Relaxed structures: P63/mmc LiO(10-10) on F-43m AlAs(110)

4 cells of LiO(10-10) on 4 of AlAs(110), with [1-213] along [1-10]; the film is strained by +1.1% and −4.2% in the plane and +1.0% along its normal. The learned potential PET-MAD placed the film on the substrate, for up to three pairs of terminations. DFT then relaxed up to 6 Å on each side of the interface, with the rest of the substrate held and the rest of the film rigid, and the same atoms of each slab alone.

The strained slab of P63/mmc LiO(10-10) alone (96 Li and 96 O atoms), relaxed in r2SCAN+rVV10:
192
Lattice="-8.0146 0 0 -4.0073 -11.3344 0 0 0 30.24" pbc="T T F"
Li -5.718 -8.891 6.707
Li -6.72 -6.057 6.707
Li -7.722 -3.224 6.707
Li -0.708 -0.39 6.707
O -5.941 -10.576 7.466
O -4.492 -10.038 7.466
O -6.943 -7.743 7.467
O -5.494 -7.205 7.467
O -7.945 -4.91 7.466
O -6.496 -4.371 7.466
O -0.932 -2.076 7.466
O -7.497 -1.538 7.466
Li -10.93 -10.991 8.457
Li -7.517 -9.623 8.458
Li -3.918 -8.158 8.457
Li -8.519 -6.79 8.458
Li -4.919 -5.324 8.457
Li -1.506 -3.957 8.458
Li -5.921 -2.49 8.457
Li -2.508 -1.123 8.458
O -10.429 -9.168 9.188
O -9.02 -8.613 9.189
O -3.417 -6.335 9.189
O -10.022 -5.779 9.189
O -4.419 -3.501 9.188
O -3.009 -2.945 9.189
O -5.42 -0.667 9.188
O -4.011 -0.112 9.189
Li -5.217 -10.307 9.255
Li -6.219 -7.473 9.255
Li -7.221 -4.64 9.255
Li -8.222 -1.806 9.255
Li -9.224 -10.307 10.125
Li -10.226 -7.474 10.125
Li -3.213 -4.64 10.124
Li -4.216 -1.807 10.125
O -6.432 -9.16 10.172
O -5.003 -8.62 10.172
O -7.434 -6.326 10.172
O -6.005 -5.786 10.172
O -8.436 -3.493 10.172
O -7.007 -2.953 10.172
O -1.423 -0.659 10.172
O -8.009 -0.12 10.172
Li -6.985 -11.023 11.055
Li -3.45 -9.593 11.055
Li -7.986 -8.19 11.056
Li -4.451 -6.758 11.054
Li -8.988 -5.356 11.056
Li -5.455 -3.926 11.055
Li -1.975 -2.522 11.055
Li -6.456 -1.092 11.055
O -9.937 -10.579 11.934
O -8.512 -10.034 11.935
O -2.924 -7.746 11.934
O -9.514 -7.2 11.935
O -3.926 -4.912 11.934
O -2.501 -4.367 11.935
O -4.928 -2.079 11.934
O -3.503 -1.533 11.935
Li -5.719 -8.89 11.953
Li -6.721 -6.057 11.953
Li -7.723 -3.223 11.953
Li -0.71 -0.389 11.953
O -5.94 -10.549 12.866
O -4.495 -10.065 12.868
Li -9.726 -8.889 12.864
O -6.941 -7.715 12.866
O -5.497 -7.231 12.868
Li -2.713 -6.056 12.864
O -7.943 -4.882 12.866
O -6.499 -4.397 12.868
Li -3.715 -3.222 12.864
O -0.931 -2.048 12.866
O -7.501 -1.564 12.868
Li -4.717 -0.389 12.864
Li -10.978 -11.019 13.759
Li -7.471 -9.6 13.762
Li -3.965 -8.185 13.759
Li -8.473 -6.767 13.762
Li -4.967 -5.352 13.759
Li -1.46 -3.933 13.762
Li -5.969 -2.518 13.759
Li -2.462 -1.099 13.762
Li -5.218 -10.306 14.657
O -10.447 -9.132 14.653
O -9.004 -8.648 14.655
Li -6.22 -7.472 14.657
O -3.435 -6.298 14.653
O -10.005 -5.814 14.655
Li -7.222 -4.639 14.657
O -4.437 -3.465 14.653
O -2.993 -2.98 14.655
Li -8.224 -1.805 14.657
O -5.438 -0.631 14.653
O -3.994 -0.147 14.655
Li -9.225 -10.306 15.577
O -6.441 -9.132 15.579
O -4.996 -8.648 15.581
Li -10.227 -7.473 15.577
O -7.442 -6.298 15.579
O -5.998 -5.814 15.581
Li -3.214 -4.639 15.577
O -8.444 -3.465 15.579
O -7 -2.981 15.581
Li -4.216 -1.805 15.577
O -1.431 -0.631 15.579
O -8.002 -0.147 15.581
Li -6.97 -11.017 16.475
Li -3.464 -9.602 16.471
Li -7.972 -8.183 16.475
Li -4.466 -6.768 16.471
Li -8.974 -5.35 16.475
Li -5.468 -3.935 16.471
Li -1.961 -2.516 16.475
Li -6.47 -1.101 16.471
O -9.947 -10.549 17.366
O -8.503 -10.064 17.368
Li -5.719 -8.889 17.37
O -2.934 -7.715 17.366
O -9.505 -7.231 17.368
Li -6.721 -6.056 17.37
O -3.936 -4.881 17.366
O -2.492 -4.397 17.368
Li -7.723 -3.222 17.37
O -4.938 -2.048 17.366
O -3.494 -1.564 17.368
Li -0.71 -0.388 17.37
O -5.94 -10.549 18.292
O -4.495 -10.065 18.294
Li -9.726 -8.889 18.29
O -6.941 -7.715 18.292
O -5.497 -7.231 18.294
Li -2.713 -6.056 18.29
O -7.943 -4.882 18.292
O -6.499 -4.397 18.294
Li -3.715 -3.222 18.29
O -0.931 -2.048 18.292
O -7.501 -1.564 18.294
Li -4.717 -0.389 18.29
Li -10.996 -11.041 19.177
Li -7.456 -9.577 19.178
Li -3.983 -8.208 19.177
Li -8.458 -6.743 19.178
Li -4.985 -5.374 19.177
Li -1.445 -3.91 19.178
Li -5.987 -2.541 19.177
Li -2.447 -1.076 19.178
Li -5.219 -10.307 20.109
O -10.436 -9.161 20.056
O -9.012 -8.619 20.058
Li -6.221 -7.473 20.109
O -3.423 -6.327 20.056
O -10.014 -5.786 20.058
Li -7.223 -4.64 20.109
O -4.425 -3.493 20.056
O -3.001 -2.952 20.058
Li -8.224 -1.806 20.109
O -5.427 -0.66 20.056
O -4.003 -0.118 20.058
Li -9.225 -10.308 20.96
O -6.423 -9.167 21.034
O -5.008 -8.613 21.035
Li -10.227 -7.474 20.96
O -7.425 -6.333 21.034
O -6.01 -5.78 21.035
Li -3.214 -4.64 20.96
O -8.427 -3.5 21.034
O -7.011 -2.946 21.035
Li -4.216 -1.807 20.96
O -1.414 -0.666 21.034
O -8.013 -0.113 21.035
Li -6.932 -10.996 21.78
Li -3.503 -9.623 21.775
Li -7.934 -8.162 21.78
Li -4.505 -6.789 21.775
Li -8.936 -5.329 21.78
Li -5.506 -3.956 21.775
Li -1.923 -2.495 21.78
Li -6.508 -1.122 21.775
O -9.946 -10.577 22.741
O -8.498 -10.04 22.743
O -2.934 -7.743 22.741
O -9.5 -7.206 22.743
O -3.936 -4.91 22.741
O -2.487 -4.372 22.743
O -4.937 -2.076 22.741
O -3.489 -1.539 22.743
Li -9.725 -8.89 23.501
Li -2.712 -6.056 23.501
Li -3.714 -3.223 23.501
Li -4.716 -0.389 23.501
